Relaxed structures: amorphous Al52Si48 oxynitride with 47% N

A learned potential made each cell by melting and quenching, and DFT then relaxed it at 0 K.

A cell of the glass, with its volume free (Al22N28O31Si20), relaxed in r2SCAN+rVV10:
101
Lattice="10.5064 0 0 0 10.5064 0 0 0 10.5064" pbc="T T T"
N 6.892 3.684 0.006
O 4.431 6.536 0.07
O 9.512 4.64 0.15
Si 4.34 8.236 0.192
O 3.372 0.992 0.434
N 6.819 0.926 0.832
Si 6.863 9.663 0.926
Si 10.096 7.39 1.068
O 5.665 8.578 1.079
O 3.2 8.959 1.127
N 0.504 8.781 1.194
O 6.4 5.565 1.631
Si 3.169 0.004 1.725
N 9.764 0.808 1.684
Al 0.713 1.921 1.652
Si 9.812 4.63 1.75
O 0.208 6.029 1.803
Al 7.022 3.761 1.937
O 8.657 7.442 1.878
Si 8.12 0.897 2.027
O 3.153 4.944 2.281
Si 0.276 10.048 2.262
N 1.688 0.503 2.404
N 0.373 3.516 2.506
N 7.557 9.87 2.462
O 5.533 3.161 2.603
Al 7.598 6.229 2.744
O 4.347 0.354 2.763
N 8.501 4.623 2.8
O 7.913 2.281 2.885
Al 1.537 5.073 2.872
Al 4.49 4.473 3.303
Al 8.376 8.694 3.457
Al 4.957 1.743 3.55
N 10.178 9.268 3.69
Al 9.334 3.071 3.859
O 5.536 5.574 4.191
N 7.587 7.272 4.234
O 3.914 3.044 4.276
N 0.889 5.909 4.285
Al 0.751 7.718 4.3
N 2.308 8.615 4.372
O 9.72 1.442 4.585
Si 6.107 6.83 5.046
N 5.17 8.313 5.017
Si 9.741 10.402 5.015
O 5.403 0.835 5.133
Al 2.133 10.186 5.241
O 8.338 9.573 5.335
Si 3.487 7.953 5.395
O 2.252 1.423 5.645
O 9.544 3.987 5.561
Al 0.012 5.581 5.79
O 10.06 7.495 5.786
Si 5.135 9.809 5.805
Al 3.459 2.664 5.872
N 3.425 6.434 5.927
Al 8.251 7.831 6.021
N 0.457 10.168 6.219
O 7.771 2.228 6.518
N 6.929 6.574 6.546
N 3.505 9.549 6.493
O 2.786 3.956 6.787
Al 6.241 1.536 6.918
O 4.826 2.6 7.008
Si 9.025 3.163 6.967
Si 2.53 5.602 7.014
Al 1.161 1.22 7.072
O 6.16 10.132 7.056
Al 0.108 8.622 7.179
N 0.87 5.822 7.375
N 10.374 2.331 7.692
O 8.851 8.312 7.717
Si 7.055 5.602 7.905
N 8.391 4.421 8.014
Al 4.198 3.933 8.133
Si 2.993 9.613 8.229
N 2.448 0.791 8.418
O 3.353 5.63 8.434
O 5.718 4.81 8.46
N 1.531 8.546 8.48
O 6.243 1.273 8.799
Al 6.032 9.911 8.821
Al 0.91 6.651 8.98
O 10.224 0.026 9.221
N 4.372 9.12 9.19
Si 10.17 1.627 9.255
N 7.317 6.5 9.346
Si 8.284 7.885 9.262
N 8.708 2.25 9.746
N 3.394 3.402 9.708
Si 8.43 3.945 9.671
Si 2.691 1.876 9.766
N 7.452 9.263 9.84
N 9.877 7.494 9.86
Al 0.46 9.147 9.914
Si 7.04 1.966 10.065
Al 3.101 5.223 10.185
O 0.99 2.084 10.313
Al 6.067 5.596 10.372
O 1.647 6.057 10.385

A cell of the glass, with its volume free (Al21N27O31Si20), relaxed in r2SCAN+rVV10:
99
Lattice="10.5157 0 0 0 10.5157 0 0 0 10.5157" pbc="T T T"
O 7.525 7.838 0.053
O 5.295 6.03 0.215
Si 7.474 1.041 0.426
Al 0.006 1.131 0.44
O 5.131 3.341 0.418
Al 4.145 4.758 0.573
Si 0.356 4.012 0.818
Si 1.855 9.278 1.001
Al 4.925 9.97 0.989
O 3.184 10.154 1.043
Si 0.46 6.877 1.057
Al 6.126 7.379 1.077
N 2.021 7.583 1.067
N 6.012 0.896 1.231
N 9.14 4.232 1.208
N 8.906 1.119 1.305
N 0.956 2.526 1.387
O 1.009 5.361 1.539
Al 5.668 2.509 1.954
O 7.088 6.237 1.983
O 10.021 7.568 2.147
O 5.569 8.687 2.177
Al 8.804 2.603 2.318
O 3.667 4.969 2.254
Si 8.019 5.011 2.328
Al 2.621 6.453 2.458
N 7.117 3.468 2.71
O 1.401 9.462 2.804
Al 1.28 2.8 3.176
N 4.441 2.503 3.338
O 3.852 7.252 3.561
Al 0.398 8.04 3.574
Si 3.829 4.023 3.73
N 9.949 2.709 3.795
O 1.445 6.625 3.775
Al 4.913 8.75 3.803
N 8.467 5.256 3.962
Si 2.277 10.235 4.024
N 3.947 10.335 3.971
O 1.456 1.189 4.142
N 2.212 4.006 4.221
Al 6.779 4.332 4.382
Si 4.682 1.286 4.544
N 5.024 4.935 4.616
O 6.246 0.921 4.762
Si 10.418 1.467 4.866
Si 4.47 6.499 4.943
N 9.433 0.197 5.075
Al 9.363 3.878 5.093
Al 1.517 5.448 5.101
N 10.076 7.894 5.134
Al 9.081 6.429 5.216
N 5.516 7.768 5.294
O 1.827 9.404 5.31
Al 7.596 0.386 5.706
O 10.38 5.191 5.741
O 7.678 3.749 5.819
O 3.975 1.837 5.938
O 3.039 6.301 5.914
Si 9.516 9.233 5.907
N 7.842 9.117 6.008
O 0.026 2.356 6.224
O 7.666 6.4 6.419
Si 6.797 7.908 6.417
Al 1.974 9.573 7.033
O 7.646 1.222 7.222
Al 7.603 4.66 7.381
O 0.186 9.502 7.361
O 2.178 0.749 7.495
Si 3.373 1.979 7.463
Si 3.042 6.714 7.591
Al 0.775 1.977 7.784
N 2.197 3.155 7.868
N 3.075 8.431 7.87
N 6.236 8.405 7.932
O 8.835 3.47 8.007
O 1.728 5.858 8.02
O 6.05 4.164 8.236
N 4.542 6.481 8.264
Si 8.43 1.889 8.418
O 4.561 1.78 8.522
Si 4.657 8.2 8.621
N 8.85 8.648 8.802
N 9.962 1.104 8.901
Si 1.749 4.429 8.891
Si 10.118 9.793 8.983
Al 5.945 5.724 9.1
N 7.902 5.719 9.069
Al 5.736 2.764 9.33
Si 7.022 8.991 9.342
N 0.24 4.075 9.647
Si 8.724 7.153 9.585
O 7.465 10.49 9.713
N 7.535 2.44 9.814
Al 8.829 4.154 9.762
O 2.82 4.672 10.062
N 5.297 8.841 10.095
O 10.156 6.743 10.202
N 0.641 9.906 10.44

A cell of the glass, with its volume free (Al22N28O31Si20), relaxed in r2SCAN+rVV10:
101
Lattice="10.5466 0 0 0 10.5466 0 0 0 10.5466" pbc="T T T"
N 8.722 6.702 0.008
N 1.263 7.929 0.214
O 3.512 8.828 0.217
O 6.112 8.736 0.302
O 10.149 0.742 0.549
O 1.654 3.987 0.676
N 5.511 5.573 0.824
Si 8.946 10.212 0.931
N 4.927 0.308 0.963
Al 6.768 4.225 1.063
Si 4.755 1.966 1.182
Al 2.384 8.521 1.604
O 9.664 8.876 1.675
N 6.248 2.595 1.758
Al 8.864 6.146 1.825
N 7.695 0.152 1.941
Al 6.107 9.801 1.887
Al 1.992 3.045 2.02
Al 4.759 6.542 2.179
N 3.445 2.082 2.332
O 7.826 4.844 2.334
O 8.946 2.476 2.437
N 10.378 5.364 2.405
N 2.979 6.992 2.435
Si 7.535 1.76 2.506
Al 1.273 6.297 2.849
O 5.433 8.376 2.761
O 2.469 9.932 2.843
Al 9.427 3.994 3.135
Si 3.429 0.709 3.284
O 0.871 2.869 3.307
O 8.373 7.285 3.273
Si 9.643 8.389 3.256
O 0.601 7.855 3.477
N 5.045 0.211 3.793
N 5.145 5.986 3.938
O 9.346 9.674 4.124
O 7.292 1.709 4.295
O 2.094 5.584 4.295
Al 3.476 6.786 4.344
Si 5.105 9.047 4.336
Al 6.791 6.833 4.43
Si 1.157 2.119 4.744
N 2.587 0.996 4.815
Al 2.187 9.548 4.805
O 8.97 3.831 4.913
Si 5.769 1.365 4.954
N 3.645 8.499 4.972
N 6.558 8.571 5.1
N 10.289 1.421 5.249
N 4.882 2.826 5.247
Al 5.151 4.778 5.409
Si 9.978 10.323 5.493
Al 8.643 2.102 5.591
N 1.979 3.233 5.732
Si 1.937 4.911 5.779
N 0.796 9.442 5.939
Si 3.378 2.267 6.002
N 6.834 5.655 5.95
N 6.013 0.395 6.323
Al 8.378 4.686 6.353
O 0.526 5.442 6.362
N 3.484 5.438 6.42
Si 7.089 9.581 6.384
N 8.61 10.453 6.508
O 8.065 3.052 7.129
Al 7.183 6.767 7.416
N 3.656 1.854 7.589
Al 1.043 9.379 7.711
Al 5.158 0.856 7.832
N 8.793 5.83 7.797
Al 0.078 6.385 7.766
N 7.405 8.562 7.767
Si 3.18 5.701 8.12
O 1.769 6.674 8.235
Al 8.967 9.576 8.179
O 10.276 8.151 8.274
O 0.02 0.096 8.478
O 2.505 9.115 8.487
O 4.875 4.707 8.616
O 6.066 2.189 8.686
O 2.463 4.242 8.73
Si 7.581 2.758 8.752
Al 4.175 3.092 8.82
O 5.052 10.014 8.816
O 6.452 6.636 9.044
O 8.614 1.569 9.16
O 0.597 2.501 9.341
N 3.791 6.743 9.338
O 10.526 5.039 9.371
Si 10.165 1.256 9.543
Si 8.817 5.341 9.47
Si 2.516 7.891 9.558
Si 1.173 3.959 9.714
Al 7.34 8.092 9.743
Si 5.175 5.896 9.771
N 7.768 4.058 9.862
N 8.696 9.38 10.017
Si 4.817 9.701 10.331
Al 10.069 8.051 10.356
O 4.145 2.768 10.489

A cell of the glass, with its volume free (Al21N27O31Si20), relaxed in r2SCAN+rVV10:
99
Lattice="10.3029 0 0 0 10.3029 0 0 0 10.3029" pbc="T T T"
Al 0.838 8.003 0.228
O 8.135 7.86 0.294
Al 8.655 9.512 0.29
O 8.382 1.554 0.451
O 0.769 1.733 0.691
Si 9.731 2.611 0.791
Si 3.658 9.357 0.851
Al 5.663 3.614 0.987
O 2.445 8.221 1.011
N 10.27 9.342 1.121
O 3.613 6.081 1.181
Al 6.524 8.147 1.237
N 3.754 3.159 1.305
O 7.256 9.803 1.321
N 3.151 0.515 1.437
O 5.8 1.808 1.464
O 8.547 5.64 1.513
Al 1.333 0.388 1.588
N 1.192 4.923 1.573
O 4.888 8.942 1.834
Al 7.323 1.079 1.994
Si 4.206 1.659 2.03
O 6.47 4.456 2.225
Al 2.256 6.472 2.213
N 9.471 3.133 2.342
Al 2.479 3.883 2.405
Al 9.835 4.935 2.694
Si 7.279 5.788 2.657
O 0.731 7.321 2.751
N 6.447 7.21 2.882
Si 0.094 8.871 2.883
O 1.146 10.051 3.201
O 2.923 5.267 3.493
O 1.918 2.544 3.565
Al 5.18 8.416 3.563
N 7.55 1.287 3.735
N 4.461 1.788 3.698
O 8.52 5.8 3.812
Al 0.035 2.665 3.877
N 9.057 8.981 3.956
Al 6.194 2.381 4.313
O 0.276 4.405 4.335
O 3.653 8.598 4.463
O 5.987 9.549 4.559
Si 8.594 0.269 4.679
Si 3.065 1.896 4.673
O 6.227 4.135 4.71
Al 8.765 7.322 4.741
N 9.906 1.341 5.008
Al 3.344 4.848 5.111
N 2.349 0.631 5.624
O 0.048 7.023 5.586
N 3.483 3.139 5.795
Al 0.438 5.3 5.845
O 4.661 5.978 5.778
Si 3.298 9.467 5.812
Si 6.149 5.165 5.937
O 5.994 1.685 5.97
Si 6.124 10.292 5.961
O 7.381 6.316 6.119
N 7.791 10.06 6.25
Si 0.687 1.005 6.288
N 2.162 5.247 6.495
N 2.569 8.275 6.839
Al 4.918 2.742 6.91
N 4.684 9.99 6.87
Al 3.35 6.535 6.991
N 0.1 9.913 7.026
Al 0.594 8.154 7.052
N 0.744 2.507 7.249
N 9.539 4.876 7.178
Al 2.275 3.478 7.306
N 5.944 4.195 7.288
Si 8.446 6.192 7.504
Si 8.82 9.498 7.482
N 9.065 7.783 7.694
O 8.432 2.316 8.023
Si 9.717 3.355 7.999
Si 4.55 0.51 8.445
N 3.894 2.167 8.39
Si 2.924 8.372 8.569
N 3.592 6.83 8.751
O 6.129 0.808 8.87
Si 6.424 4.48 8.856
N 7.604 5.657 8.875
O 1.304 8.389 8.909
O 8.41 10.228 8.963
Si 7.553 1.582 9.184
O 2.13 4.269 9.23
N 3.794 9.595 9.416
O 6.806 3.091 9.744
Al 3.588 3.393 9.778
N 9.884 3.739 9.764
N 5.024 4.691 9.834
O 0.19 6.358 10.013
Si 4.454 6.298 10.128
Si 0.86 4.804 10.203
Al 8.641 6.277 10.206
O 5.655 7.321 10.295

A cell of the glass, with its volume free (Al22N28O31Si20), relaxed in r2SCAN+rVV10:
101
Lattice="10.4235 0 0 0 10.4235 0 0 0 10.4235" pbc="T T T"
N 2.611 6.302 0.325
Al 0.764 9.974 0.264
Al 2.587 2.486 0.45
O 7.755 6.741 0.433
O 9.692 0.388 0.555
Al 0.912 7.352 0.638
N 3.955 9.173 0.6
Si 10.068 4.43 0.7
Si 6.15 1.289 0.804
N 1.162 3.544 0.937
O 10.375 5.975 0.932
O 2.148 0.888 1.104
Al 3.962 7.417 1.2
O 5.416 6.527 1.36
O 3.634 3.426 1.555
Al 2.473 4.83 1.639
N 1.217 8.846 1.632
Si 3.454 10.41 1.614
N 7.047 4.427 1.666
Si 6.966 6.139 1.737
Si 8.782 0.355 1.904
N 7.456 1.439 1.903
N 4.802 1.011 2.023
O 9.601 3.987 2.225
Al 0.33 2.607 2.391
O 8.533 9.31 2.543
O 9.815 1.196 2.935
Al 7.308 3.014 2.902
N 3.141 7.407 2.861
Al 4.336 2.635 2.998
Si 1.982 8.622 3.065
O 6.105 8.74 3.116
N 7.865 6.587 3.165
O 3.165 9.927 3.207
N 2.636 4.858 3.537
Al 8.936 5.081 3.532
Si 7.634 8.287 3.534
Al 5.206 10.135 3.562
N 5.796 3.208 3.986
Si 3.49 6.294 4.014
N 0.879 2.77 4.155
O 8.539 3.382 4.215
O 0.167 5.511 4.156
O 5.059 5.938 4.151
N 0.948 8.437 4.391
O 3.607 1.941 4.515
Si 1.33 4.339 4.491
Al 9.587 1.845 4.64
Si 5.666 4.64 4.897
N 5.878 0.446 5.043
Al 2.041 1.731 5.231
Al 0.827 6.835 5.241
N 7.952 8.679 5.185
O 0.711 0.599 5.297
O 8.467 0.954 5.585
Al 5.208 2.07 5.585
N 2.773 6.703 5.605
Si 0.847 9.467 5.71
Si 7.329 10.232 5.664
O 6.925 5.009 5.788
O 4.481 4.101 5.932
N 1.523 4.4 6.213
N 5.011 8.055 6.351
Al 3.217 5.12 6.53
O 10.054 6.307 6.455
O 2.402 9.342 6.486
Al 8.892 7.829 6.613
Si 3.426 8.009 6.616
N 10.355 8.858 6.946
O 2.587 1.663 6.964
O 6.93 9.912 7.334
O 5.583 2.212 7.429
Si 0.178 4.877 7.38
Al 7.373 5.318 7.41
O 8.929 4.438 7.536
Si 6.191 8.29 7.484
N 7.543 7.163 7.681
Al 2.182 3.193 7.998
N 0.425 3.253 8.214
O 2.671 7.549 8.167
Al 1.191 8.794 8.233
O 8.29 1.847 8.305
N 3.38 4.751 8.328
Si 2.962 0.819 8.395
Al 6.721 1.092 8.448
O 4.152 10.174 8.422
Si 9.245 3.071 8.606
O 0.916 5.794 8.594
Al 5.01 3.436 8.805
O 1.632 0.006 8.979
N 6.451 4.899 9.017
Si 2.49 6.038 9.046
N 5.553 8.034 9.063
N 3.278 2.267 9.241
Al 6.77 6.768 9.461
O 0.449 8.392 9.734
Si 5.003 9.457 9.714
N 6.239 0.131 10.005
N 8.868 3.777 10.117
N 6.062 2.667 10.188
Si 7.134 3.983 10.419

A cell of the glass, with its volume free (Al21N27O31Si20), relaxed in r2SCAN+rVV10:
99
Lattice="10.3808 0 0 0 10.3808 0 0 0 10.3808" pbc="T T T"
N 4.749 9.627 0.002
O 10.18 4.83 0.203
O 9.711 7.414 0.347
Al 3.212 8.657 0.295
Si 7.415 2.444 0.373
O 5.974 1.663 0.504
Al 6.355 9.13 0.694
Si 10.183 1.734 0.889
N 3.6 6.788 0.889
Al 5.427 6.155 0.997
O 9.991 0.15 1.065
N 6.909 7.337 1.065
Al 0.298 8.915 1.206
Si 10.026 5.993 1.267
N 8.766 2.618 1.447
O 1.164 2.565 1.589
N 2.023 8.568 1.907
O 5.325 4.772 2.016
O 1.104 6.083 1.979
O 7.06 10.114 2.035
O 3.112 0.795 2.058
Si 2.463 6.935 2.229
N 8.806 5.688 2.402
O 9.428 8.439 2.545
Si 8.783 3.936 2.639
Si 1.993 1.711 2.765
Al 7.748 7.194 2.879
N 4.739 8.819 2.918
Al 3.101 9.642 2.921
Al 8.547 9.806 3.131
O 0.768 0.648 3.239
N 7.341 3.634 3.424
Si 6.032 9.788 3.384
O 10.173 3.773 3.482
Si 5.926 4.561 3.512
N 3.13 6.505 3.735
O 6.17 6.239 3.907
Al 4.717 7.411 4.144
N 7.237 8.699 4.063
O 8.593 0.847 4.166
N 5.79 0.891 4.194
N 2.643 2.322 4.157
Al 7.245 2.042 4.267
Al 4.374 2.042 4.591
N 5.091 3.727 4.743
Al 10.357 5.007 4.7
N 2.477 9.747 4.691
Si 0.954 0.085 4.758
O 0.797 6.63 5.105
Si 2.452 5.906 5.178
O 10.125 9.469 5.299
O 1.583 4.471 5.398
Al 1.669 2.727 5.603
O 0.456 1.404 5.688
O 9.126 4.545 5.763
N 4.77 8.499 5.758
Al 6.932 8.374 5.89
Si 3.615 9.732 5.923
Al 9.005 0.663 5.969
N 7.523 2.179 6.125
Al 10.174 7.818 6.08
N 4.284 0.976 6.316
Al 5.075 4.592 6.299
N 3.751 5.889 6.284
N 8.454 7.321 6.302
Al 6.135 0.967 6.558
Si 8.16 3.667 6.671
O 7.294 9.947 6.665
N 6.938 4.844 7.157
Al 4.421 7.329 7.195
O 2.33 2.463 7.268
Si 7.604 6.443 7.418
O 6.187 7.312 7.394
N 2.678 9.799 7.437
O 0.71 7.889 7.538
Si 3.174 1.022 7.682
N 9.274 0.476 7.787
O 9.143 3.286 7.926
O 4.818 3.719 7.854
Si 1.918 8.522 8.341
O 6.181 0.691 8.448
Si 7.788 10.346 8.514
Al 3.301 3.288 8.612
Si 9.53 1.897 8.655
N 3.249 7.426 8.67
Al 6.124 4.479 8.814
O 8.048 6.39 9.002
N 3.71 1.586 9.17
N 2.57 4.571 9.621
O 5.106 5.7 9.618
N 7.664 9.103 9.65
O 8.189 1.455 9.651
N 0.387 2.192 9.72
Si 3.413 6.036 9.705
Si 5.046 0.796 9.819
O 1.577 9.02 9.867
O 7.054 3.843 10.073
Si 8.103 7.556 10.134
Al 1.115 3.761 10.357
